Relaxed surfaces of N15V14 (P-6m2)

Miller indices refer to the conventional cell with roughly a = 2.7 Å, c = 38.0 Å. A slab's termination, or an adsorbate's site, needn't be the most stable one. Unless it was free, the lattice is the bulk crystal's, which may come from another functional.

A (0001) slab (15 N and 14 V atoms, net moment 1 μB), relaxed in r2SCAN:
29
Lattice="2.7371 0 0 -1.3686 2.3704 0 0 0 51.1544" pbc="T T F"
N 1.369 0.79 7.526
V 0 0 8.416
N 0 1.58 9.855
V 0 0 11.097
N 0 1.58 12.427
V 0 0 13.735
N 0 1.58 15.052
V 0 0 16.368
N 0 1.58 17.683
V 0 0 18.999
N 0 1.58 20.314
V 0 0 21.63
N 0 1.58 22.946
V 0 0 24.262
N 0 1.58 25.577
V 0 0 26.893
N 0 1.58 28.209
V 0 0 29.524
N 0 1.58 30.84
V 0 0 32.156
N 0 1.58 33.471
V 0 0 34.787
N 0 1.58 36.103
V 0 0 37.42
N 0 1.58 38.727
V 0 0 40.057
N 0 1.58 41.3
V 0 0 42.738
N 1.369 0.79 43.628

A (10-10) slab (75 N and 70 V atoms, net moment 20.6 μB), relaxed in r2SCAN with the first 44 atoms held:
145
Lattice="2.7371 0 0 0 37.9591 0 0 0 25.6219" pbc="T T F"
N 1.369 3.217 11.231
N 1.369 5.825 11.231
N 1.369 8.453 11.231
N 1.369 11.085 11.231
N 1.369 13.716 11.231
N 1.369 16.348 11.231
N 1.369 18.98 11.231
N 1.369 21.611 11.231
N 1.369 24.243 11.231
N 1.369 26.874 11.231
N 1.369 29.506 11.231
N 1.369 32.134 11.231
N 1.369 34.742 11.231
N 0 0.682 12.021
N 0 37.277 12.021
V 1.369 1.876 12.811
V 1.369 4.498 12.811
V 1.369 7.137 12.811
V 1.369 9.769 12.811
V 1.369 12.4 12.811
V 1.369 15.032 12.811
V 1.369 17.664 12.811
V 1.369 20.296 12.811
V 1.369 22.927 12.811
V 1.369 25.559 12.811
V 1.369 28.19 12.811
V 1.369 30.822 12.811
V 1.369 33.461 12.811
V 1.369 36.084 12.811
N 0 3.217 13.601
N 0 5.825 13.601
N 0 8.453 13.601
N 0 11.085 13.601
N 0 13.716 13.601
N 0 16.348 13.601
N 0 18.98 13.601
N 0 21.611 13.601
N 0 24.243 13.601
N 0 26.874 13.601
N 0 29.506 13.601
N 0 32.134 13.601
N 0 34.742 13.601
N 1.369 0.682 14.391
N 1.369 37.277 14.391
N 0 0.644 7.254
N 0 37.315 7.254
V 1.369 1.787 7.984
V 1.369 36.172 7.984
V 1.369 4.443 8.165
V 1.369 7.11 8.172
V 1.369 9.754 8.175
V 1.369 12.391 8.177
V 1.369 15.028 8.175
V 1.369 17.662 8.175
V 1.369 20.298 8.175
V 1.369 22.931 8.175
V 1.369 25.568 8.177
V 1.369 28.205 8.175
V 1.369 30.85 8.172
V 1.369 33.516 8.165
N 0 3.148 8.742
N 0 34.811 8.742
N 0 5.778 8.795
N 0 8.433 8.803
N 0 11.073 8.809
N 0 13.71 8.809
N 0 16.345 8.808
N 0 18.98 8.809
N 0 21.614 8.808
N 0 24.249 8.809
N 0 26.886 8.809
N 0 29.526 8.803
N 0 32.181 8.795
N 1.369 0.692 9.589
N 1.369 37.267 9.589
V 0 1.874 10.382
V 0 4.479 10.447
V 0 7.126 10.449
V 0 30.833 10.449
V 0 33.481 10.447
V 0 36.086 10.382
V 0 9.762 10.452
V 0 12.397 10.452
V 0 15.031 10.452
V 0 17.663 10.452
V 0 20.296 10.452
V 0 22.929 10.452
V 0 25.562 10.452
V 0 28.197 10.452
V 0 1.888 15.176
V 0 4.517 15.186
V 0 7.152 15.181
V 0 9.78 15.181
V 0 12.408 15.181
V 0 15.036 15.181
V 0 17.665 15.181
V 0 20.294 15.181
V 0 22.923 15.181
V 0 25.551 15.181
V 0 28.179 15.181
V 0 30.807 15.181
V 0 33.442 15.186
V 0 36.071 15.176
N 1.369 3.213 15.984
N 1.369 5.834 15.957
N 1.369 8.462 15.956
N 1.369 11.091 15.955
N 1.369 13.721 15.955
N 1.369 16.351 15.956
N 1.369 18.98 15.956
N 1.369 21.609 15.956
N 1.369 24.238 15.955
N 1.369 26.868 15.955
N 1.369 29.497 15.956
N 1.369 32.126 15.957
N 1.369 34.746 15.984
N 0 0.657 17.097
N 0 37.303 17.097
V 1.369 2.059 17.535
V 1.369 35.901 17.535
V 1.369 4.601 17.613
V 1.369 7.204 17.589
V 1.369 9.813 17.589
V 1.369 12.428 17.594
V 1.369 15.047 17.595
V 1.369 17.668 17.596
V 1.369 20.291 17.596
V 1.369 22.912 17.595
V 1.369 25.531 17.594
V 1.369 28.146 17.589
V 1.369 30.755 17.589
V 1.369 33.358 17.613
N 0 3.17 18.224
N 0 5.831 18.192
N 0 8.466 18.183
N 0 11.097 18.182
N 0 13.725 18.182
N 0 16.353 18.182
N 0 18.98 18.182
N 0 21.606 18.182
N 0 24.234 18.182
N 0 26.862 18.182
N 0 29.493 18.183
N 0 32.128 18.192
N 0 34.789 18.224

A (10-11) slab (75 N and 70 V atoms, net moment 21.9 μB), relaxed in r2SCAN with the first 59 atoms held:
145
Lattice="2.7371 0 0 1.3686 38.033 0 0 0 27.7232" pbc="T T F"
N 1.369 5.469 11.544
V 2.737 17.334 11.493
N 1.369 8.092 11.707
V 2.737 19.961 11.657
V 2.737 22.587 11.821
N 1.369 10.718 11.871
N 1.369 36.958 11.927
N 2.737 0.287 12.012
N 1.369 13.345 12.035
V 2.737 25.214 11.985
V 2.737 27.84 12.149
N 1.369 15.971 12.199
V 2.737 30.467 12.313
N 1.369 18.598 12.363
N 1.369 21.224 12.527
V 2.737 33.101 12.477
V 2.737 35.718 12.641
N 1.369 23.851 12.691
V 1.369 1.429 12.875
N 1.369 26.478 12.855
V 1.369 4.046 13.038
N 1.369 29.104 13.019
V 1.369 6.68 13.203
N 1.369 31.727 13.183
N 1.369 34.33 13.346
V 1.369 9.306 13.367
V 1.369 11.933 13.531
N 2.737 2.719 13.747
V 1.369 14.56 13.695
N 2.737 5.321 13.909
V 1.369 17.186 13.859
V 1.369 19.813 14.023
N 2.737 7.944 14.073
N 2.737 10.571 14.237
V 1.369 22.439 14.187
N 2.737 36.81 14.292
N 1.369 0.139 14.377
N 2.737 13.197 14.401
V 1.369 25.066 14.351
V 1.369 27.692 14.515
N 2.737 15.824 14.565
N 2.737 18.45 14.729
V 1.369 30.319 14.679
V 1.369 32.953 14.843
N 2.737 21.077 14.893
V 1.369 35.57 15.007
N 2.737 23.703 15.057
V 2.737 1.281 15.24
N 2.737 26.33 15.221
V 2.737 3.898 15.404
N 2.737 28.956 15.385
N 2.737 31.579 15.549
V 2.737 6.532 15.568
V 2.737 9.159 15.732
N 2.737 34.182 15.712
V 2.737 11.785 15.896
N 1.369 2.571 16.113
V 2.737 14.412 16.06
V 2.737 17.038 16.224
N 2.737 1.071 6.924
V 1.369 1.534 7.893
V 1.368 4.256 8.397
V 1.369 6.934 8.572
V 1.369 9.576 8.739
N 2.737 2.952 8.927
V 1.369 12.213 8.905
N 2.737 5.57 9.105
V 1.369 14.843 9.066
V 1.369 17.471 9.223
N 2.737 8.22 9.28
V 1.369 20.104 9.386
N 1.369 0.452 9.509
N 2.737 10.857 9.453
V 1.369 22.731 9.55
N 2.737 13.489 9.617
N 2.737 37.151 9.589
V 1.369 25.363 9.716
N 2.737 16.119 9.777
N 2.737 18.748 9.938
V 1.369 27.998 9.88
V 1.369 30.644 10.045
N 2.737 21.378 10.101
V 1.369 33.328 10.216
V 1.368 36.008 10.216
N 2.737 24.007 10.265
N 2.737 26.64 10.43
V 2.737 1.587 10.48
N 2.737 29.277 10.587
V 2.737 4.174 10.671
N 2.737 31.935 10.749
V 2.737 6.815 10.843
N 2.737 34.569 10.872
V 2.737 9.446 11.011
V 2.737 12.076 11.176
V 2.737 14.705 11.339
N 1.369 2.862 11.37
N 1.369 5.169 16.259
N 1.369 7.793 16.423
V 2.737 19.659 16.388
N 1.369 10.421 16.587
V 2.737 22.281 16.551
V 2.737 24.902 16.714
N 1.368 36.7 16.696
N 1.369 13.048 16.751
N 2.737 0.009 16.858
N 1.369 15.675 16.915
V 2.737 27.524 16.876
V 2.737 30.148 17.042
N 1.369 18.299 17.079
N 1.369 20.921 17.243
V 2.737 32.78 17.222
N 1.369 23.543 17.405
V 2.737 35.47 17.455
V 1.368 1.294 17.597
N 1.369 26.164 17.567
N 1.369 28.786 17.73
V 1.368 3.823 17.829
N 1.368 31.408 17.902
V 1.369 6.427 17.974
V 1.369 9.037 18.138
N 1.368 34.007 18.119
N 2.737 2.354 18.346
V 1.369 11.649 18.305
N 2.737 5.019 18.49
V 1.369 14.266 18.469
N 2.737 7.653 18.645
V 1.369 16.882 18.634
N 2.737 10.283 18.809
V 1.369 19.498 18.797
N 2.737 12.909 18.972
V 1.369 22.111 18.96
N 2.737 15.532 19.137
V 1.369 24.721 19.12
N 2.737 36.171 19.171
N 2.737 18.153 19.301
V 1.369 27.323 19.277
V 1.368 29.915 19.441
N 2.737 20.773 19.465
N 2.737 23.39 19.628
V 1.368 32.492 19.654
N 2.737 26.004 19.79
V 1.368 35.003 19.788
N 2.737 28.615 19.953
N 2.737 31.212 20.139
N 2.737 33.798 20.396

A (10-13) slab (75 N and 70 V atoms, net moment 21.1 μB), relaxed in r2SCAN with the first 60 atoms held:
145
Lattice="2.7371 0 0 1.3686 38.6195 0 0 0 27.962" pbc="T T F"
V 1.369 27.272 11.548
N 2.737 23.246 11.598
V 1.369 3.112 11.845
V 2.737 16.489 11.94
N 1.369 12.463 11.99
V 1.369 29.858 12.033
N 2.737 25.833 12.083
V 1.369 5.706 12.331
N 2.737 1.707 12.386
V 2.737 19.076 12.424
N 2.737 36.348 12.445
N 1.369 15.05 12.474
V 1.369 32.452 12.519
N 2.737 28.419 12.567
N 2.737 37.69 12.696
V 1.369 8.292 12.816
N 2.737 4.271 12.866
V 2.737 21.662 12.909
N 1.369 17.637 12.959
V 1.369 35.03 13.002
N 2.737 31.003 13.051
V 1.369 10.879 13.3
N 2.737 6.854 13.35
N 1.369 20.223 13.443
V 2.737 24.249 13.394
N 2.737 33.566 13.531
V 2.737 0.098 13.692
N 2.737 9.44 13.835
V 1.369 13.465 13.785
N 1.369 22.81 13.928
V 2.737 26.835 13.878
V 2.737 2.675 14.175
N 2.737 12.027 14.319
V 1.369 16.052 14.27
N 1.369 25.396 14.412
V 2.737 29.422 14.363
N 1.369 1.271 14.716
V 2.737 5.269 14.661
N 2.737 14.614 14.804
V 1.369 18.639 14.754
V 2.737 32.016 14.849
N 1.369 35.912 14.775
N 1.369 27.983 14.897
N 1.369 37.253 15.026
V 2.737 7.856 15.146
N 1.369 3.834 15.196
V 1.369 21.226 15.239
N 2.737 17.2 15.289
V 2.737 34.594 15.332
N 1.369 30.566 15.381
V 2.737 10.442 15.63
N 1.369 6.417 15.68
V 1.369 23.812 15.723
N 2.737 19.787 15.773
N 1.369 33.129 15.861
V 2.737 38.281 16.022
V 2.737 13.029 16.115
N 1.369 9.004 16.165
V 1.369 26.399 16.208
N 2.737 22.373 16.258
V 2.737 17.107 7.427
V 1.369 6.306 7.821
N 1.369 15.843 7.885
V 2.737 19.838 7.85
V 1.369 9.055 8.24
N 1.369 18.415 8.223
N 2.737 5.064 8.298
V 2.737 22.466 8.343
N 2.737 7.633 8.619
V 1.369 11.711 8.731
N 1.369 21.049 8.7
V 2.737 25.081 8.834
N 2.737 10.28 9.088
V 1.369 14.37 9.165
N 1.369 23.663 9.205
V 2.737 27.688 9.314
V 2.737 3.535 9.597
N 2.737 12.942 9.569
V 1.369 16.901 9.639
N 1.369 26.271 9.692
V 2.737 30.297 9.801
N 1.369 2.272 10.005
V 2.737 6.111 10.034
V 1.369 19.484 10.097
N 2.737 15.474 10.188
N 1.369 28.876 10.171
N 1.369 36.862 10.166
V 2.737 32.938 10.293
N 1.369 38.12 10.354
V 2.737 8.705 10.488
N 1.369 4.712 10.594
N 2.737 18.068 10.635
V 1.369 22.08 10.583
V 2.737 35.585 10.645
N 1.369 31.494 10.659
N 1.369 7.29 11.026
V 2.737 11.307 10.971
V 1.369 0.613 11.146
N 2.737 20.65 11.106
V 1.369 24.676 11.072
N 1.369 34.095 11.097
N 1.369 9.872 11.496
V 2.737 13.896 11.465
V 1.369 2.256 16.5
N 1.369 11.571 16.616
V 2.737 15.634 16.674
N 2.737 24.962 16.727
V 1.369 28.975 16.69
N 2.737 0.817 17.058
V 1.369 4.854 17.052
V 2.737 18.213 17.122
N 2.737 35.497 17.14
N 1.369 14.101 17.166
N 2.737 27.546 17.212
V 1.369 31.563 17.182
N 2.737 36.835 17.347
N 2.737 3.341 17.528
V 1.369 7.418 17.504
N 1.369 16.748 17.464
V 2.737 20.783 17.612
V 1.369 34.159 17.643
N 2.737 30.127 17.696
N 2.737 5.995 17.853
N 1.369 19.355 17.949
V 1.369 9.973 17.991
V 2.737 23.354 18.093
N 2.737 32.699 18.202
N 2.737 8.623 18.347
V 1.369 12.513 18.329
N 1.369 21.952 18.437
V 1.369 37.862 18.396
V 2.737 25.922 18.568
V 2.737 1.774 18.736
N 2.737 11.321 18.814
N 1.369 24.542 18.915
V 2.737 28.483 19.047
N 1.369 0.467 19.414
N 1.369 27.127 19.4
V 2.737 31.033 19.551
N 1.369 34.977 19.825
N 1.369 29.711 19.892
V 2.737 33.537 19.951
N 1.369 36.281 20.064
N 1.369 32.309 20.42
V 2.737 37.565 20.508

A (10-12) slab (75 N and 70 V atoms, net moment 21.4 μB), relaxed in r2SCAN with the first 63 atoms held:
145
Lattice="2.7371 0 0 0 38.254 0 0 0 28.1736" pbc="T T F"
N 0 15.83 11.558
V 1.369 22.457 11.589
V 0 3.876 11.657
N 0 18.442 11.884
V 1.369 25.068 11.915
V 0 6.495 11.984
N 0 21.053 12.21
V 1.369 27.679 12.241
N 1.369 2.507 12.283
V 0 9.106 12.31
N 0 23.664 12.536
N 1.369 5.095 12.606
V 0 11.717 12.637
V 1.369 30.291 12.567
N 0 36.794 12.583
N 0 38.148 12.752
N 1.369 7.703 12.931
N 0 26.276 12.862
V 1.369 32.909 12.894
V 0 14.329 12.963
N 0 28.887 13.188
V 1.369 35.512 13.219
N 1.369 10.314 13.258
V 0 16.94 13.289
N 0 31.495 13.514
N 1.369 12.925 13.584
V 0 19.552 13.615
V 1.369 0.98 13.684
N 0 34.082 13.837
N 1.369 15.537 13.91
V 0 22.163 13.941
V 1.369 3.582 14.009
N 1.369 18.148 14.236
V 1.369 6.201 14.336
V 0 24.774 14.267
N 0 2.213 14.635
N 1.369 20.759 14.562
V 0 27.386 14.593
V 1.369 8.812 14.663
N 1.369 23.37 14.888
V 0 29.997 14.92
N 1.369 36.5 14.935
N 0 4.801 14.958
V 1.369 11.423 14.989
N 1.369 37.854 15.105
N 1.369 25.982 15.214
V 0 32.616 15.247
N 0 7.409 15.284
V 1.369 14.035 15.315
N 1.369 28.593 15.54
N 0 10.02 15.61
V 1.369 16.646 15.641
V 0 35.218 15.572
N 0 12.631 15.936
N 1.369 31.201 15.866
V 0 0.686 16.036
V 1.369 19.258 15.967
N 1.369 33.789 16.189
N 0 15.243 16.262
V 1.369 21.869 16.293
V 0 3.288 16.361
N 0 17.854 16.588
V 1.369 24.48 16.619
V 0 6.796 7.444
V 0 9.561 7.692
N 1.369 5.589 7.995
V 0 12.224 8.026
N 1.369 8.168 8.155
V 0 14.865 8.36
N 1.369 10.832 8.466
V 0 17.494 8.687
N 1.369 13.473 8.812
V 0 20.115 9.012
N 1.369 16.104 9.147
V 0 22.734 9.332
V 1.369 4.153 9.387
N 1.369 18.728 9.476
V 1.369 6.748 9.665
V 0 25.353 9.659
N 1.369 21.348 9.8
N 0 2.92 9.872
V 1.369 9.36 9.959
V 0 27.972 9.986
N 1.369 23.966 10.123
N 0 5.39 10.311
V 1.369 11.981 10.285
V 0 30.6 10.313
N 1.369 37.168 10.278
N 1.369 0.181 10.389
N 1.369 26.584 10.451
N 0 7.986 10.583
V 1.369 14.604 10.618
V 0 33.26 10.644
N 1.369 29.204 10.772
V 0 35.923 10.834
N 0 10.588 10.895
V 1.369 17.224 10.946
V 0 1.338 11.113
N 1.369 31.843 11.098
N 0 13.204 11.225
V 1.369 19.841 11.273
N 1.369 34.464 11.375
V 0 5.937 16.756
N 0 20.467 16.898
V 1.369 27.083 16.944
N 1.369 1.891 17.005
V 0 8.54 17.056
N 0 23.078 17.225
N 1.369 4.429 17.32
V 1.369 29.689 17.269
N 0 36.228 17.32
V 0 11.141 17.389
N 0 37.575 17.448
N 1.369 7.091 17.483
N 0 25.687 17.551
V 1.369 32.303 17.603
V 0 13.744 17.717
N 1.369 9.726 17.809
N 0 28.293 17.877
V 1.369 34.922 17.904
V 0 16.348 18.044
N 1.369 12.347 18.138
N 0 30.901 18.202
V 1.369 0.404 18.438
V 0 18.953 18.365
N 1.369 14.963 18.464
V 1.369 2.952 18.621
N 0 33.499 18.552
V 0 21.556 18.686
N 1.369 17.576 18.789
V 0 24.155 19.01
N 1.369 20.186 19.108
V 0 26.75 19.33
N 0 1.687 19.379
N 1.369 22.794 19.433
V 0 29.337 19.651
N 1.369 25.401 19.76
V 0 31.914 20
N 1.369 35.868 20.035
N 1.369 28.01 20.086
V 0 34.438 20.247
N 1.369 37.184 20.197
N 1.369 30.618 20.42
V 0 0.237 20.564
N 1.369 33.242 20.789
